Relaxed structures from a DFT study of a Si vacancy near the interface of SiO2 on Si(001) under 1.5% biaxial compression

They can include metastable forms and reference structures, such as a clean host or a free molecule. Learned potentials proposed many of the starting structures, and made any amorphous part.

A periodic cell (H6O69Si132), relaxed in r2SCAN:
207
Lattice="10.7253 0 0 0 10.7253 0 0.5164 0.1638 30.357" pbc="T T T"
O 2.779 8.028 0.145
O 8.198 2.626 0.237
Si 4.339 4.015 0.624
Si 1.629 6.95 0.617
Si 3.888 9.149 0.62
Si 1.257 1.265 0.716
Si 7.139 1.493 0.792
Si 9.309 3.691 0.823
Si 7.328 7.22 0.784
Si 8.994 8.928 0.768
Si 2.766 5.274 1.868
Si 8.205 5.397 1.991
Si 0.092 8.048 1.995
Si 5.486 8.044 1.977
Si 2.784 10.731 1.972
Si 5.585 2.692 2.074
Si 8.171 10.639 2.143
Si 10.755 2.539 2.214
Si 4.15 6.601 3.301
Si 4.16 1.323 3.363
Si 1.467 3.979 3.369
Si 6.888 4.051 3.434
Si 9.572 6.649 3.419
Si 1.444 9.386 3.378
Si 6.732 9.37 3.462
Si 9.482 1.199 3.575
Si 2.805 7.977 4.686
Si 2.812 2.645 4.753
Si 8.159 2.644 4.824
Si 0.158 5.304 4.797
Si 5.471 5.323 4.779
Si 8.152 7.991 4.755
Si 5.437 10.717 4.824
Si 0.148 10.627 4.878
Si 1.497 6.663 6.142
Si 4.105 9.312 6.134
Si 1.486 1.299 6.168
Si 6.806 1.313 6.191
Si 4.15 3.962 6.163
Si 9.533 3.96 6.172
Si 6.822 6.657 6.152
Si 9.488 9.293 6.193
Si 2.821 5.32 7.535
Si 8.163 5.294 7.519
Si 5.469 7.994 7.52
Si 10.849 7.957 7.542
Si 2.792 10.653 7.535
Si 8.155 10.673 7.548
Si 0.136 2.617 7.55
Si 5.471 2.622 7.572
Si 4.141 1.239 8.925
Si 9.508 1.282 8.931
Si 1.486 3.957 8.904
Si 6.831 3.967 8.923
Si 9.511 6.606 8.907
Si 4.156 6.655 8.934
Si 1.449 9.319 8.917
Si 6.804 9.323 8.911
Si 8.148 7.953 10.249
Si 2.832 2.619 10.277
Si 8.157 2.622 10.316
Si 5.507 5.309 10.306
Si 10.852 5.266 10.278
Si 2.795 7.994 10.308
Si 5.452 10.616 10.325
Si 10.842 10.653 10.302
Si 1.508 1.266 11.638
Si 1.463 6.606 11.645
Si 9.468 9.282 11.623
Si 6.782 1.268 11.658
Si 9.528 3.948 11.69
Si 4.173 3.954 11.669
Si 6.855 6.633 11.697
Si 4.14 9.267 11.762
Si 10.884 2.579 13.008
Si 2.832 5.3 13.028
Si 10.791 7.916 12.981
Si 8.07 10.574 12.979
Si 5.505 2.648 13.092
Si 8.194 5.305 13.094
Si 5.474 7.862 13.145
Si 2.827 10.707 13.091
Si 9.477 1.175 14.225
Si 1.425 9.255 14.275
Si 1.499 3.941 14.367
Si 6.885 3.969 14.447
Si 4.167 1.339 14.519
Si 9.523 6.649 14.504
Si 6.754 9.302 14.469
Si 4.211 6.443 14.581
Si 10.755 10.533 15.617
Si 8.296 2.573 15.664
Si 2.815 8.027 15.656
Si 3.08 2.968 15.828
Si 10.96 5.304 15.778
Si 8.118 7.992 15.847
Si 5.502 10.713 15.887
O 1.09 0.834 16.333
Si 4.3 4.85 16.486
Si 9.97 3.577 16.949
Si 7.167 1.154 17.12
Si 1.837 6.473 17.055
Si 3.934 9.45 17.094
Si 9.258 9.568 17.145
O 2.433 2.635 17.349
Si 0.915 2.023 17.425
O 5.5 4.439 17.542
O 3.149 5.563 17.45
Si 6.943 7.114 17.629
O 8.239 10.751 17.684
H 2.996 10.375 17.786
O 6.623 2.12 18.335
H 9.48 3.923 18.293
O 1.225 7.07 18.438
O 9.946 8.838 18.438
Si 5.326 8.435 18.626
O 0.437 1.324 18.805
Si 6.204 3.63 18.776
Si 10.615 7.558 19.192
O 7.506 4.479 19.261
O 9.595 6.298 19.257
Si 7.991 6.034 19.438
O 5.898 9.775 19.42
O 4.741 7.454 19.818
O 5.211 3.504 20.037
Si 10.688 1.342 20.347
O 9.084 1.204 20.623
O 4.556 1.009 20.671
O 11.057 8.069 20.658
Si 5.482 10.431 20.843
O 0.401 2.757 20.958
O 7.701 6.438 20.993
O 0.646 10.749 21.013
Si 4.498 2.558 21.139
O 2.969 2.999 21.245
Si 4.495 7.708 21.403
O 6.824 0.157 21.603
Si 10.739 9.361 21.57
O 9.118 9.517 21.618
O 1.412 5.063 21.741
O 4.688 9.295 21.691
Si 8.41 0.244 21.758
O 2.995 7.25 21.764
Si 1.545 3.436 21.859
O 5.52 6.859 22.322
Si 7.003 6.224 22.436
O 5.229 2.699 22.577
Si 2.27 6.103 22.63
O 6.953 4.653 22.83
O 0.617 9.15 23.035
O 8.714 0.773 23.254
O 1.289 2.89 23.354
O 3.402 5.206 23.365
Si 6.146 3.501 23.635
O 7.791 6.997 23.62
O 1.389 6.768 23.799
H 1.795 3.232 24.098
Si 0.704 8.146 24.281
O 7.112 2.471 24.41
Si 7.982 1.134 24.644
O 5.258 4.188 24.805
O 9.985 7.762 24.84
Si 3.871 4.998 24.89
Si 8.524 7.158 25.049
O 7.038 10.626 25.153
O 1.537 8.886 25.425
O 2.706 4.09 25.572
O 4.045 6.413 25.631
O 9.147 1.413 25.726
O 8.603 5.711 25.791
O 7.777 8.21 26.02
O 5.272 8.742 26.033
Si 6.739 9.428 26.21
O 0.724 2.603 26.439
H 2.968 10.607 26.57
Si 4.438 7.531 26.732
Si 2.166 9.407 26.814
Si 9.95 2.162 26.898
Si 1.997 3.48 26.891
O 9.165 3.53 27.272
Si 8.821 5.112 27.28
O 3.11 8.195 27.369
O 3.049 2.522 27.649
O 5.166 4.111 27.715
O 6.85 10.031 27.712
O 1.615 4.702 27.868
O 5.298 6.777 27.884
O 0.99 9.752 27.869
O 5.328 1.412 28.038
O 10.027 5.942 27.998
O 10.085 1.125 28.139
O 7.476 5.304 28.137
Si 4.494 2.758 28.321
Si 5.903 5.381 28.43
Si 6.071 0.194 28.81
Si 0.569 5.42 28.865
Si 10.787 10.59 28.887
O 9.707 9.575 29.549
O 1.349 6.605 29.629
O 5.009 9.989 29.608
H 7.564 7.157 29.707
O 7.109 0.85 29.845
O 4.369 3.02 29.915
O 10.747 4.333 29.922
O 5.661 5.272 30.037
H 2.307 2.428 30.147
O 0.918 0.375 30.155

A periodic cell (H6O69Si132, charge +1, net moment 1 μB), relaxed in r2SCAN:
207
Lattice="10.7253 0 0 0 10.7253 0 0.5164 0.1638 30.357" pbc="T T T"
O 2.774 8.029 0.141
O 8.196 2.623 0.235
Si 4.341 4.009 0.626
Si 1.626 6.95 0.611
Si 3.884 9.15 0.607
Si 1.251 1.262 0.717
Si 7.138 1.489 0.789
Si 9.307 3.685 0.822
Si 7.321 7.212 0.773
Si 8.986 8.918 0.76
Si 2.762 5.272 1.859
Si 8.196 5.391 1.983
Si 0.085 8.043 1.987
Si 5.48 8.042 1.962
Si 2.781 10.728 1.965
Si 5.584 2.684 2.074
Si 8.169 10.632 2.135
Si 10.751 2.537 2.214
Si 4.142 6.602 3.286
Si 4.154 1.317 3.355
Si 1.462 3.98 3.36
Si 6.88 4.046 3.428
Si 9.563 6.643 3.407
Si 1.436 9.383 3.366
Si 6.724 9.365 3.449
Si 9.476 1.193 3.566
Si 2.804 2.641 4.738
Si 2.794 7.973 4.672
Si 8.142 7.984 4.738
Si 8.151 2.637 4.814
Si 0.147 5.299 4.785
Si 5.457 5.321 4.761
Si 5.429 10.71 4.812
Si 0.14 10.621 4.867
Si 4.133 3.965 6.147
Si 6.811 6.646 6.133
Si 1.483 6.66 6.128
Si 4.094 9.307 6.118
Si 1.477 1.298 6.15
Si 6.796 1.305 6.177
Si 9.525 3.953 6.159
Si 9.474 9.286 6.174
Si 5.463 2.63 7.545
Si 10.849 2.607 7.535
Si 2.791 5.308 7.523
Si 8.151 5.286 7.5
Si 5.454 7.978 7.494
Si 10.833 7.954 7.523
Si 2.782 10.655 7.514
Si 8.141 10.659 7.531
Si 4.129 1.259 8.889
Si 9.495 1.27 8.909
Si 1.452 3.951 8.904
Si 6.829 3.957 8.909
Si 4.135 6.643 8.907
Si 9.492 6.603 8.887
Si 1.433 9.323 8.889
Si 6.786 9.3 8.883
Si 8.13 7.936 10.237
Si 2.815 2.616 10.262
Si 8.151 2.599 10.297
Si 5.488 5.298 10.275
Si 10.8 5.255 10.276
Si 2.775 7.992 10.266
Si 5.441 10.624 10.259
Si 10.826 10.645 10.284
Si 6.784 1.219 11.619
Si 1.477 1.271 11.623
Si 4.179 3.935 11.647
Si 1.43 6.615 11.598
Si 9.446 9.276 11.605
Si 9.472 3.943 11.708
Si 6.813 6.627 11.679
Si 4.106 9.316 11.68
Si 5.47 2.533 13.024
Si 10.888 2.598 13.007
Si 2.831 5.331 12.956
Si 10.746 7.886 12.959
Si 5.477 7.981 13.043
Si 8.086 10.572 12.986
Si 8.073 5.248 13.11
Si 2.785 10.683 13.061
Si 9.492 1.189 14.234
Si 1.571 3.965 14.325
Si 1.311 9.29 14.252
Si 9.419 6.634 14.447
Si 4.071 6.71 14.401
Si 4.118 1.283 14.497
Si 6.792 3.805 14.481
Si 6.756 9.31 14.48
Si 2.776 8.158 15.648
Si 10.755 10.587 15.646
Si 8.289 2.496 15.69
Si 10.852 5.221 15.668
O 4.774 5.947 15.698
Si 3.168 3.012 15.791
Si 8.093 7.966 15.868
Si 5.483 10.713 15.897
Si 5.125 4.383 16.05
O 1.141 0.851 16.355
Si 1.429 6.729 16.789
Si 9.957 3.539 16.961
Si 9.272 9.541 17.131
Si 7.175 1.094 17.181
Si 3.942 9.468 17.155
O 2.473 2.753 17.302
Si 0.982 2.062 17.425
O 5.603 4.266 17.609
Si 6.985 7.127 17.744
O 8.225 10.671 17.708
H 3.016 10.381 17.876
H 9.514 3.976 18.291
O 1.177 7.066 18.338
O 9.948 8.808 18.43
O 6.725 2.017 18.458
Si 5.334 8.424 18.682
O 0.537 1.391 18.825
Si 6.311 3.532 18.881
Si 10.61 7.557 19.223
O 7.591 4.427 19.337
O 9.63 6.276 19.324
O 5.859 9.796 19.432
Si 8.027 5.993 19.517
O 4.722 7.452 19.858
O 5.298 3.461 20.12
Si 10.755 1.363 20.366
O 9.149 1.204 20.615
O 0.413 8.091 20.637
O 4.557 0.996 20.747
Si 5.503 10.431 20.884
O 0.439 2.776 20.995
O 0.717 10.76 21.006
O 7.725 6.418 21.051
Si 4.522 2.547 21.211
O 3.005 3.034 21.25
Si 4.51 7.701 21.457
O 6.881 0.156 21.571
Si 10.809 9.377 21.575
O 9.188 9.525 21.607
O 4.749 9.28 21.744
Si 8.464 0.249 21.752
O 1.436 5.078 21.779
O 3.007 7.265 21.822
Si 1.585 3.453 21.897
O 5.527 6.819 22.344
Si 7.012 6.199 22.491
O 5.226 2.68 22.657
Si 2.292 6.107 22.687
O 6.971 4.627 22.867
O 0.681 9.141 23.032
O 8.74 0.779 23.249
O 1.35 2.881 23.38
O 3.427 5.2 23.4
Si 6.166 3.486 23.695
O 7.782 6.998 23.659
O 1.405 6.765 23.853
H 1.843 3.222 24.135
Si 0.723 8.157 24.303
O 7.137 2.453 24.45
Si 8.012 1.112 24.654
O 9.984 7.797 24.82
O 5.287 4.196 24.855
Si 3.891 4.992 24.93
Si 8.543 7.161 25.075
O 7.072 10.594 25.14
O 1.542 8.906 25.447
O 2.724 4.073 25.59
O 9.177 1.381 25.734
O 4.047 6.412 25.66
O 8.641 5.707 25.793
O 5.292 8.732 26.035
O 7.798 8.197 26.063
Si 6.757 9.417 26.219
O 0.731 2.595 26.444
H 2.982 10.623 26.585
Si 4.45 7.536 26.752
Si 2.182 9.423 26.833
Si 9.96 2.151 26.906
Si 2.001 3.469 26.906
O 9.167 3.516 27.268
Si 8.827 5.098 27.283
O 3.126 8.211 27.383
O 3.044 2.508 27.669
O 5.145 4.119 27.726
O 6.857 10.04 27.712
O 1.616 4.698 27.873
O 5.306 6.783 27.907
O 1.007 9.762 27.89
O 5.336 1.42 28.035
O 10.023 5.931 28.013
O 7.471 5.289 28.123
O 10.092 1.127 28.157
Si 4.491 2.756 28.33
Si 5.904 5.379 28.436
Si 6.07 0.197 28.806
Si 0.571 5.414 28.87
Si 10.786 10.586 28.9
O 9.701 9.564 29.543
O 1.348 6.605 29.626
O 5.001 9.992 29.597
H 7.561 7.148 29.696
O 7.105 0.844 29.849
O 4.368 3.01 29.926
O 10.757 4.327 29.932
O 5.673 5.261 30.046
H 2.295 2.416 30.135
O 0.896 0.362 30.187

A periodic cell (H6O69Si132, charge +2), relaxed in r2SCAN:
207
Lattice="10.7253 0 0 0 10.7253 0 0.5164 0.1638 30.357" pbc="T T T"
O 2.793 8.052 0.138
O 8.213 2.651 0.224
Si 4.372 4.013 0.586
Si 1.642 6.969 0.575
Si 3.907 9.169 0.595
Si 1.285 1.269 0.683
Si 7.343 7.232 0.744
Si 9.008 8.936 0.739
Si 7.166 1.503 0.754
Si 9.33 3.717 0.786
Si 2.8 5.295 1.836
Si 5.514 8.068 1.949
Si 2.819 0.036 1.956
Si 8.224 5.423 1.967
Si 0.112 8.073 1.977
Si 5.615 2.706 2.059
Si 8.209 10.661 2.124
Si 0.071 2.575 2.173
Si 4.189 1.349 3.339
Si 1.493 4.015 3.331
Si 4.176 6.634 3.259
Si 1.471 9.42 3.342
Si 6.908 4.084 3.4
Si 9.592 6.677 3.389
Si 6.758 9.399 3.428
Si 9.518 1.244 3.532
Si 2.836 2.681 4.72
Si 2.841 8.013 4.659
Si 8.181 8.028 4.727
Si 5.471 0.026 4.797
Si 8.192 2.69 4.796
Si 0.187 5.341 4.764
Si 5.501 5.371 4.753
Si 0.184 10.673 4.85
Si 1.519 1.346 6.145
Si 6.837 1.357 6.147
Si 4.168 4.008 6.112
Si 9.563 4.009 6.141
Si 1.527 6.702 6.099
Si 6.855 6.704 6.127
Si 9.519 9.339 6.146
Si 4.142 9.351 6.102
Si 0.162 2.673 7.527
Si 5.497 2.68 7.516
Si 2.84 5.356 7.498
Si 8.208 5.353 7.499
Si 0.166 8.011 7.492
Si 5.509 8.047 7.501
Si 2.836 10.696 7.507
Si 8.194 10.727 7.502
Si 4.185 1.303 8.877
Si 9.538 1.329 8.891
Si 1.496 4.022 8.889
Si 6.852 4.02 8.865
Si 4.181 6.689 8.876
Si 9.565 6.684 8.874
Si 1.483 9.363 8.876
Si 6.857 9.393 8.875
Si 2.839 2.65 10.225
Si 8.226 8.047 10.215
Si 8.172 2.677 10.252
Si 5.538 5.365 10.252
Si 10.887 5.361 10.284
Si 2.829 8.021 10.252
Si 5.527 10.714 10.283
Si 10.874 10.699 10.259
Si 1.517 1.305 11.606
Si 4.187 3.984 11.577
Si 9.494 4.034 11.616
Si 6.904 6.723 11.594
Si 4.195 9.327 11.627
Si 9.531 9.368 11.637
Si 6.856 1.345 11.665
Si 1.512 6.703 11.676
Si 10.853 2.664 12.902
Si 5.513 2.729 13.034
Si 2.928 5.336 12.989
Si 8.167 5.39 13.037
Si 5.558 7.993 13.012
Si 10.86 8.042 13.042
Si 2.873 10.683 12.983
Si 8.173 10.688 13.02
Si 1.464 4.008 14.237
Si 9.509 1.379 14.302
Si 4.227 1.28 14.372
Si 6.662 4.242 14.414
Si 4.465 6.452 14.383
Si 9.514 6.715 14.443
Si 1.581 9.318 14.375
Si 6.816 9.382 14.431
Si 2.686 2.534 15.559
Si 0.282 0.116 15.681
Si 8.138 2.773 15.696
Si 10.918 5.334 15.685
Si 3.007 7.875 15.672
Si 8.218 8.128 15.822
Si 5.521 10.74 15.867
O 1.384 1.417 16.375
Si 9.845 3.741 16.976
Si 1.776 6.412 17.006
Si 7.164 1.199 17.135
Si 3.959 9.454 17.069
Si 9.426 9.728 17.132
Si 3.266 3.726 17.517
O 2.883 5.295 17.468
O 8.308 0.107 17.586
Si 6.967 7.323 17.63
H 2.884 10.343 17.599
Si 0.76 2.287 17.755
O 4.783 3.673 18.051
H 9.39 4.206 18.289
O 1.121 7.075 18.338
O 2.108 2.946 18.402
O 9.952 8.908 18.436
O 6.696 1.978 18.488
O 10.83 1.203 18.744
Si 5.293 8.528 18.69
Si 6.065 3.374 19.02
O 7.201 4.539 19.009
O 9.45 6.336 19.143
Si 10.533 7.551 19.146
Si 7.851 6.009 19.373
O 5.856 9.8 19.56
O 4.684 7.438 19.76
Si 10.595 1.213 20.37
O 5.519 3.224 20.512
O 10.96 7.966 20.639
O 9.022 1.117 20.756
O 0.47 2.605 20.884
O 0.619 10.618 20.922
O 4.481 0.847 21.006
O 7.662 6.235 20.967
Si 5.459 10.301 21.058
O 3.036 2.967 21.332
Si 4.436 7.54 21.375
Si 4.518 2.393 21.478
Si 10.745 9.261 21.587
O 2.926 7.086 21.689
O 1.358 4.915 21.775
O 4.699 9.082 21.803
O 9.141 9.453 21.785
O 6.812 10.728 21.804
Si 8.397 0.162 21.926
Si 1.547 3.297 21.871
O 5.433 6.581 22.194
Si 6.932 6.027 22.408
Si 2.227 5.976 22.633
O 6.931 4.465 22.838
O 5.111 2.527 22.97
O 0.764 9.067 22.986
O 1.252 2.696 23.335
O 8.713 0.792 23.369
O 3.386 5.129 23.382
O 7.624 6.877 23.594
Si 6.142 3.443 23.823
O 1.355 6.663 23.794
H 1.738 3.026 24.099
Si 0.667 8.053 24.236
O 7.142 2.48 24.634
O 9.867 7.738 24.575
Si 7.99 1.114 24.775
O 5.31 4.309 24.907
Si 3.853 4.999 24.918
Si 8.46 7.1 24.961
O 7.028 10.596 25.195
O 1.378 8.724 25.493
O 2.728 4.032 25.579
O 3.933 6.437 25.633
O 8.639 5.679 25.732
O 9.165 1.328 25.858
O 7.765 8.152 25.974
O 5.264 8.714 26.032
Si 6.738 9.372 26.216
H 2.878 10.566 26.346
O 0.731 2.591 26.467
Si 4.394 7.531 26.732
Si 2.112 9.39 26.762
Si 2.017 3.455 26.906
Si 9.967 2.167 26.965
Si 8.837 5.123 27.238
O 9.17 3.54 27.283
O 3.098 8.245 27.38
O 3.066 2.494 27.668
O 5.192 4.086 27.712
O 6.872 9.963 27.727
O 1.652 4.699 27.867
O 10.052 5.957 27.946
O 5.248 6.754 27.873
O 1.012 9.829 27.863
O 5.37 1.398 28.01
O 7.484 5.354 28.079
O 10.127 1.201 28.26
Si 4.522 2.733 28.31
Si 5.914 5.379 28.393
Si 6.104 0.178 28.784
Si 0.588 5.443 28.821
Si 10.811 10.611 28.913
O 9.72 9.573 29.526
O 1.361 6.633 29.594
O 5.022 10.009 29.596
H 7.579 7.168 29.668
O 7.141 0.843 29.823
O 4.399 2.995 29.912
O 10.754 4.372 29.893
O 5.702 5.263 30.011
H 2.297 2.39 30.052
O 0.929 0.313 30.229

A periodic cell (H6O69Si132, net moment 2 μB), relaxed in r2SCAN:
207
Lattice="10.7253 0 0 0 10.7253 0 0.5164 0.1638 30.357" pbc="T T T"
O 2.789 8.057 0.128
O 8.202 2.662 0.217
Si 4.369 4.024 0.612
Si 1.64 6.977 0.596
Si 3.899 9.173 0.611
Si 1.286 1.288 0.713
Si 7.159 1.516 0.775
Si 9.317 3.723 0.802
Si 7.344 7.249 0.767
Si 9.014 8.949 0.766
Si 2.789 5.302 1.837
Si 2.817 0.041 1.964
Si 8.224 5.431 1.974
Si 0.117 8.08 1.985
Si 5.505 8.079 1.956
Si 5.616 2.719 2.069
Si 8.2 10.673 2.128
Si 0.049 2.579 2.186
Si 1.485 4.018 3.341
Si 4.169 6.64 3.272
Si 4.186 1.358 3.352
Si 6.911 4.093 3.42
Si 9.591 6.684 3.4
Si 1.468 9.428 3.363
Si 6.752 9.41 3.438
Si 9.508 1.244 3.555
Si 2.832 2.688 4.722
Si 2.835 8.021 4.663
Si 8.176 8.036 4.727
Si 5.467 0.034 4.806
Si 8.189 2.694 4.805
Si 0.183 5.346 4.772
Si 5.495 5.377 4.753
Si 0.18 10.682 4.858
Si 4.164 4.016 6.119
Si 1.521 6.709 6.111
Si 6.848 6.711 6.129
Si 4.136 9.359 6.113
Si 1.516 1.356 6.156
Si 6.834 1.364 6.163
Si 9.56 4.013 6.154
Si 9.513 9.345 6.154
Si 0.166 2.682 7.537
Si 5.493 2.692 7.518
Si 2.84 5.364 7.5
Si 8.195 5.358 7.497
Si 0.153 8.015 7.498
Si 5.505 8.053 7.503
Si 2.831 10.709 7.512
Si 8.191 10.727 7.509
Si 4.183 1.321 8.882
Si 9.534 1.337 8.897
Si 1.501 4.034 8.901
Si 6.848 4.027 8.878
Si 4.178 6.696 8.886
Si 9.546 6.685 8.877
Si 1.477 9.37 8.877
Si 6.851 9.391 8.886
Si 2.857 2.675 10.242
Si 8.2 8.029 10.234
Si 8.174 2.681 10.256
Si 5.532 5.371 10.264
Si 10.875 5.368 10.277
Si 2.822 8.034 10.252
Si 5.523 10.729 10.274
Si 10.871 10.704 10.259
Si 1.521 1.319 11.597
Si 4.195 4.011 11.623
Si 9.487 4.05 11.623
Si 6.88 6.711 11.641
Si 4.197 9.347 11.619
Si 9.517 9.366 11.628
Si 6.841 1.357 11.667
Si 1.494 6.708 11.665
Si 10.86 2.67 12.889
Si 2.923 5.399 12.997
Si 5.503 7.995 13.022
Si 10.843 8.047 13.034
Si 2.87 10.697 12.976
Si 8.164 10.683 13.004
Si 5.561 2.761 13.063
Si 8.138 5.342 13.068
Si 1.47 4.028 14.217
Si 9.549 1.339 14.278
Si 4.241 1.295 14.352
Si 4.406 6.508 14.445
Si 9.494 6.71 14.427
Si 1.557 9.342 14.367
Si 6.805 9.373 14.415
Si 6.699 4.205 14.537
Si 2.704 2.557 15.534
Si 8.205 2.705 15.638
Si 2.947 7.936 15.649
Si 0.291 0.118 15.67
Si 10.912 5.34 15.671
Si 8.217 8.129 15.816
Si 5.525 10.746 15.854
O 1.398 1.434 16.363
Si 9.848 3.728 16.946
Si 1.77 6.433 16.983
Si 7.198 1.189 17.098
Si 3.95 9.474 17.059
Si 9.43 9.719 17.105
O 2.885 5.321 17.448
Si 3.275 3.754 17.492
Si 6.923 7.267 17.597
H 2.927 10.392 17.646
O 8.308 10.806 17.604
Si 0.777 2.307 17.731
O 4.778 3.701 18.073
H 9.352 4.187 18.249
O 1.122 7.054 18.347
O 6.71 1.99 18.442
O 2.123 2.967 18.389
O 9.96 8.902 18.422
O 10.859 1.222 18.74
Si 5.29 8.508 18.655
Si 6.076 3.368 19
O 7.21 4.53 19.058
Si 10.528 7.543 19.128
O 9.449 6.327 19.155
Si 7.842 6.023 19.359
O 5.844 9.777 19.555
O 4.655 7.441 19.751
Si 10.605 1.214 20.351
O 5.54 3.167 20.5
O 10.952 7.961 20.631
O 9.031 1.12 20.743
O 0.474 2.594 20.909
O 0.619 10.616 20.915
O 4.46 0.814 21.029
O 7.664 6.261 20.97
Si 5.459 10.279 21.044
O 3.048 2.964 21.329
Si 4.431 7.531 21.359
Si 4.525 2.369 21.464
Si 10.741 9.257 21.568
O 2.918 7.095 21.702
O 1.363 4.909 21.775
O 4.724 9.06 21.818
O 9.139 9.457 21.781
O 6.811 10.734 21.783
Si 8.396 0.167 21.905
Si 1.562 3.292 21.871
O 5.411 6.545 22.174
Si 6.921 6.025 22.39
Si 2.221 5.977 22.632
O 6.935 4.461 22.826
O 5.11 2.522 22.964
O 0.757 9.065 22.976
O 1.285 2.704 23.347
O 8.704 0.796 23.355
O 3.372 5.129 23.391
O 7.574 6.872 23.607
Si 6.14 3.443 23.808
O 1.335 6.656 23.791
H 1.773 3.05 24.101
Si 0.643 8.048 24.219
O 9.837 7.736 24.532
O 7.14 2.484 24.627
Si 7.993 1.121 24.765
O 5.31 4.311 24.895
Si 3.856 5.004 24.92
Si 8.436 7.103 24.955
O 7.035 10.604 25.199
O 1.335 8.707 25.495
O 2.734 4.043 25.596
O 3.946 6.447 25.624
O 8.636 5.689 25.734
O 9.176 1.344 25.836
O 7.764 8.163 25.977
O 5.265 8.727 26.041
Si 6.739 9.385 26.228
H 2.85 10.553 26.307
O 0.731 2.608 26.476
Si 4.393 7.539 26.732
Si 2.085 9.384 26.751
Si 2.017 3.47 26.924
Si 9.964 2.176 26.963
Si 8.832 5.131 27.243
O 9.158 3.545 27.272
O 3.083 8.246 27.359
O 3.063 2.504 27.681
O 5.187 4.093 27.713
O 6.871 9.98 27.733
O 1.648 4.715 27.876
O 10.05 5.958 27.946
O 5.24 6.758 27.873
O 0.998 9.837 27.852
O 5.361 1.4 28.012
O 7.474 5.364 28.073
O 10.114 1.199 28.246
Si 4.523 2.74 28.326
Si 5.906 5.384 28.406
Si 6.097 0.187 28.803
Si 0.58 5.45 28.843
Si 10.811 10.621 28.921
O 9.73 9.588 29.544
O 1.349 6.642 29.607
O 5.016 10.009 29.598
H 7.586 7.185 29.689
O 7.132 0.861 29.831
O 4.412 3.004 29.92
O 10.741 4.369 29.893
O 5.696 5.27 30.016
H 2.309 2.43 30.106
O 0.956 0.349 30.2
